Relaxed surfaces of Al5Se3As3 (Pmc21)

Miller indices refer to the conventional cell with roughly a = 11.8 Å, b = 6.9 Å, c = 6.5 Å. A slab's termination, or an adsorbate's site, needn't be the most stable one. Unless it was free, the lattice is the bulk crystal's, which may come from another functional.

A (100) slab (10 Al, 6 As and 6 Se atoms), relaxed in r2SCAN+rVV10 with the first 8 atoms held:
22
Lattice="6.4917 0 0 0 6.8695 0 0 0 23.7102" pbc="T T F"
Se 3.973 2.259 10.689
Al 6.423 2.312 10.681
Se 0.727 4.611 10.689
Al 3.177 4.558 10.681
As 0.767 1.148 12.677
Al 3.219 1.165 12.709
As 4.012 5.721 12.677
Al 6.465 5.705 12.709
Se 3.737 2.112 6.316
Se 0.491 4.757 6.316
Al 5.403 3.381 7.328
Al 2.157 3.488 7.328
Se 0.534 1.794 8.483
Se 3.78 5.076 8.483
As 4.016 2.298 14.731
As 0.77 4.572 14.731
Al 6.482 2.239 14.768
Al 3.236 4.631 14.768
Al 2.933 0.772 16.273
Al 6.179 6.097 16.273
As 0.694 1.293 16.919
As 3.94 5.576 16.919

A (010) slab (20 Al, 12 As and 12 Se atoms), relaxed in r2SCAN+rVV10:
44
Lattice="6.4917 0 0 0 11.7778 0 0 0 25.3623" pbc="T T F"
As 0.69 3.881 6.697
As 0.69 7.897 6.697
Se 0.682 0 6.961
Al 2.88 3.908 7.524
Al 2.88 7.87 7.524
Al 0.125 5.889 7.981
Se 3.998 1.885 8.074
Al 0.021 1.961 8.054
As 4.117 5.889 8.109
Al 0.021 9.817 8.054
Se 3.998 9.893 8.074
Al 3.206 1.838 10.393
Se 0.758 1.858 10.399
As 0.821 5.889 10.362
Se 0.758 9.92 10.399
Al 3.206 9.939 10.393
Al 3.274 5.889 10.458
Se 4.068 0 11.517
As 4.065 3.841 11.542
Al 0.032 3.883 11.501
Al 0.032 7.895 11.501
As 4.065 7.937 11.542
Se 0.822 0 13.846
As 0.819 3.841 13.821
As 0.819 7.937 13.821
Al 3.278 3.883 13.861
Al 3.278 7.895 13.861
Al 0.028 5.889 14.904
Al 6.452 1.838 14.969
Se 4.004 1.858 14.964
As 4.067 5.889 15
Se 4.004 9.92 14.964
Al 6.452 9.939 14.969
Se 0.752 1.885 17.288
Al 3.267 1.961 17.309
As 0.871 5.889 17.254
Al 3.267 9.817 17.309
Se 0.752 9.893 17.288
Al 3.37 5.889 17.382
Al 6.126 3.908 17.838
Al 6.126 7.87 17.838
Se 3.927 0 18.402
As 3.936 3.881 18.666
As 3.936 7.897 18.666

A (110) slab (20 Al, 12 As and 12 Se atoms), relaxed in r2SCAN+rVV10 with the first 14 atoms held:
44
Lattice="6.4917 0 0 0 13.6347 0 0 0 23.8901" pbc="T T F"
Al 6.473 6.226 10.932
Se 0.727 10.886 10.933
Al 3.177 10.866 10.883
Se 4.026 13.031 10.911
As 0.767 3.906 10.996
Al 3.219 3.942 10.994
As 4.024 6.243 10.961
As 0.778 7.391 12.929
As 4.012 9.729 12.894
Al 6.465 9.692 12.896
Se 0.78 0.603 12.979
Se 3.973 2.749 12.957
Al 6.423 2.768 13.007
Al 3.227 7.408 12.958
As 0.726 3.799 6.768
As 3.956 6.367 6.772
Se 3.964 13.264 6.844
Se 0.71 10.86 7.113
Al 6.204 5.865 7.397
Al 2.964 4.295 7.461
Al 6.026 12.751 7.689
Al 3.212 0.41 8.94
Al 6.487 2.852 8.896
Al 3.272 7.343 8.904
As 0.797 7.406 8.929
Se 3.959 9.678 8.9
As 4.017 2.756 9.019
Al 6.405 9.682 8.973
Se 0.756 0.561 9.13
Se 4.002 13.074 14.761
Al 3.159 3.952 14.917
As 0.771 10.879 14.871
Al 6.458 13.224 14.95
Se 0.713 3.957 14.99
As 4.042 6.229 14.961
Al 0.026 6.291 14.986
Al 3.241 10.783 14.994
Al 2.78 0.884 16.201
Al 6.21 9.339 16.429
Al 2.959 7.769 16.493
Se 3.956 2.775 16.777
Se 0.718 0.37 17.046
As 0.71 7.267 17.118
As 3.972 9.835 17.122

A (210) slab (30 Al, 18 As and 18 Se atoms), relaxed in r2SCAN+rVV10 with the first 26 atoms held:
66
Lattice="6.4917 0 0 0 18.0963 0 0 0 27.2239" pbc="T T F"
Al 3.177 15.133 11.281
Se 0.727 15.168 11.322
Se 3.973 2.928 11.431
Al 6.423 2.963 11.472
Al 6.465 6.859 12.14
Se 0.78 0.909 12.156
As 4.012 6.851 12.175
Al 6.473 10.765 12.849
Al 3.177 4.668 12.933
As 4.024 10.791 12.87
Se 0.727 4.714 12.962
As 4.012 14.717 13.554
Al 6.465 14.684 13.567
As 0.767 8.594 13.67
Al 3.219 8.628 13.656
Se 3.973 0.501 14.262
Al 6.423 0.547 14.29
As 0.778 12.521 14.353
Al 3.227 12.546 14.375
As 0.767 16.461 15.048
Se 4.026 4.306 15.068
Al 3.219 16.452 15.084
Se 0.727 2.287 15.793
Al 3.177 2.252 15.752
Se 3.973 8.144 15.902
Al 6.423 8.179 15.943
Se 3.851 16.169 6.433
As 3.811 1.869 7.418
Se 0.474 14.084 7.781
Se 0.687 17.767 7.854
Al 5.524 15.926 7.998
Al 3.108 17.706 8.016
As 3.845 5.665 8.143
Al 6.016 1.657 8.159
As 3.87 9.514 8.835
Al 6.043 5.488 8.905
Al 3.282 3.497 9.117
As 0.775 3.437 9.211
Al 6.084 9.382 9.582
Al 3.319 7.336 9.827
As 0.808 7.32 9.863
Se 3.911 13.294 9.871
Al 6.363 13.376 9.873
Se 4.254 16.921 10.085
Al 3.248 11.079 10.57
As 0.781 11.219 10.584
As 4.027 12.093 16.64
Al 0.002 12.233 16.654
Se 1.008 6.391 17.138
Al 3.117 9.935 17.351
Se 0.665 10.018 17.353
Al 0.074 15.975 17.397
As 4.054 15.991 17.361
Al 2.838 13.93 17.641
As 4.021 1.778 18.013
Al 0.037 1.719 18.107
Al 2.798 17.824 18.319
As 0.624 13.798 18.389
Al 2.77 3.559 19.065
As 0.599 17.647 19.081
Al 6.354 5.606 19.208
Al 2.278 7.385 19.226
Se 3.933 5.545 19.369
Se 3.72 9.227 19.443
As 0.566 3.346 19.806
Se 0.605 7.143 20.791
